Relaxed structures: Si0.625Ge0.375/Si0.3125Ge0.59375Sn0.09375 on Ge(110)

Each layer is strained to the substrate's lattice, and an alloy is one quasirandom cell.

Bulk Si0.3125Ge0.59375Sn0.09375, strained in its (110) plane (19 Ge, 10 Si and 3 Sn atoms), relaxed in r2SCAN+rVV10:
32
Lattice="7.9903 0 0 0 11.3 0 0 0 8.0075" pbc="T T T"
Ge 6.103 4.141 0.999
Ge 1.894 4.2 1.002
Sn 4.013 5.667 0.979
Ge 7.976 5.673 1.033
Ge 1.882 9.844 0.994
Si 6.113 9.806 1.021
Sn 4.032 11.286 1.009
Si 7.951 11.287 0.976
Ge 7.955 1.363 2.997
Ge 4.023 1.582 3.008
Ge 1.945 2.84 3.016
Si 6.039 2.841 3.018
Si 7.957 7.049 3.008
Ge 1.918 8.463 3.037
Si 6.074 8.483 3.013
Ge 4.032 7.174 3.087
Ge 6.026 4.215 5.009
Ge 1.972 4.272 5.006
Ge 4.017 5.675 5.03
Ge 7.974 5.675 4.974
Si 1.886 9.84 5.006
Si 6.106 9.806 4.98
Sn 4.007 11.261 4.995
Ge 7.977 11.275 5.034
Si 4.005 7.152 6.92
Si 7.95 1.36 7.015
Ge 4.026 1.572 7.001
Ge 1.912 2.817 6.997
Si 6.068 2.819 6.994
Ge 7.981 7.024 7.003
Ge 1.974 8.457 6.965
Ge 6.018 8.48 6.992

A superlattice of the two layers (62 Ge, 60 Si and 6 Sn atoms), relaxed in r2SCAN:
128
Lattice="7.9903 0 0 0 11.3 0 0 0 31.4209" pbc="T T T"
Si 0.003 0.05 0.93
Si 6.003 4.268 0.941
Si 3.997 5.63 0.931
Ge 2.004 9.946 0.938
Ge 5.99 9.965 0.926
Si 3.996 0.049 1.014
Si 1.994 4.276 0.988
Si 0.003 5.608 0.988
Si 7.986 1.473 2.825
Si 5.994 2.828 2.835
Si 0.024 7.072 2.837
Si 3.974 7.062 2.817
Si 1.997 8.427 2.817
Si 4.004 1.468 2.879
Si 2 2.82 2.873
Ge 5.996 8.447 2.868
Si 6.004 4.234 4.74
Ge 3.991 5.607 4.744
Ge 1.99 9.875 4.737
Ge 7.968 0.029 4.772
Si 1.987 4.213 4.794
Ge 0.004 5.641 4.782
Si 6.005 9.883 4.808
Ge 4.022 11.292 4.777
Si 0.027 1.448 6.737
Ge 3.967 1.453 6.74
Si 1.969 2.851 6.731
Ge 6.022 2.857 6.722
Ge 4.028 7.065 6.727
Si 7.959 7.061 6.744
Ge 1.968 8.45 6.726
Si 6.023 8.478 6.714
Si 1.989 4.268 8.644
Ge 6 9.946 8.639
Si 3.992 0.029 8.657
Si 0.004 0.058 8.654
Si 5.999 4.289 8.673
Si 3.995 5.618 8.65
Si 7.987 5.646 8.651
Ge 1.992 9.939 8.682
Si 4.002 1.47 10.512
Si 7.984 1.489 10.539
Si 5.992 2.836 10.55
Si 3.966 7.046 10.528
Si 0.025 7.069 10.54
Si 1.997 2.832 10.553
Si 1.996 8.418 10.556
Ge 5.99 8.437 10.598
Ge 4.019 11.298 12.413
Ge 7.966 0.02 12.46
Si 1.973 4.205 12.496
Si 6.009 4.234 12.464
Ge 0.001 5.628 12.471
Ge 3.988 5.604 12.462
Ge 1.982 9.887 12.459
Si 6.009 9.9 12.524
Ge 3.969 1.5 14.328
Si 1.925 2.795 14.401
Ge 6.056 2.812 14.411
Si 7.95 7.055 14.414
Ge 4.036 7.166 14.359
Ge 1.933 8.454 14.443
Si 6.058 8.503 14.441
Si 0.013 1.364 14.459
Ge 1.88 4.176 16.372
Sn 4.003 5.646 16.45
Ge 7.973 5.702 16.415
Si 6.13 9.78 16.446
Sn 4.034 11.253 16.389
Si 7.955 11.286 16.422
Ge 6.104 4.153 16.468
Ge 1.869 9.831 16.47
Ge 7.955 1.354 18.44
Ge 4.025 1.573 18.39
Ge 1.939 2.838 18.415
Si 7.96 7.03 18.433
Si 6.081 8.47 18.446
Si 6.046 2.832 18.463
Ge 4.028 7.172 18.54
Ge 1.91 8.454 18.502
Ge 1.975 4.258 20.423
Ge 7.973 5.657 20.4
Si 6.106 9.798 20.405
Sn 4.007 11.261 20.402
Ge 6.021 4.201 20.454
Ge 4.017 5.666 20.478
Si 1.885 9.836 20.455
Ge 7.975 11.266 20.475
Ge 4.028 1.554 22.432
Ge 1.914 2.805 22.419
Si 6.067 2.808 22.434
Ge 7.981 7.014 22.429
Si 4.005 7.14 22.369
Ge 1.975 8.448 22.405
Ge 6.017 8.47 22.414
Si 7.948 1.354 22.451
Ge 6.101 4.128 24.445
Ge 1.893 4.184 24.439
Sn 4.012 5.66 24.443
Ge 1.878 9.838 24.433
Si 6.115 9.797 24.446
Si 7.949 11.277 24.41
Ge 7.975 5.66 24.472
Sn 4.033 11.277 24.466
Ge 7.953 1.336 26.438
Si 7.955 7.035 26.448
Si 6.082 8.481 26.433
Ge 4.026 1.568 26.482
Ge 1.939 2.82 26.454
Si 6.046 2.825 26.458
Ge 4.033 7.184 26.547
Ge 1.91 8.461 26.471
Ge 6.016 4.203 28.439
Ge 1.981 4.266 28.433
Ge 7.973 5.674 28.429
Si 1.892 9.823 28.443
Si 6.102 9.781 28.403
Ge 4.017 5.664 28.475
Sn 4.011 11.251 28.485
Ge 7.975 11.271 28.496
Si 7.965 1.437 30.437
Si 3.997 7.036 30.446
Ge 2.014 8.444 30.4
Ge 5.979 8.441 30.399
Ge 1.957 2.859 30.456
Si 6.035 2.854 30.454
Ge 0.002 7.027 30.471
Ge 4.025 1.509 30.555
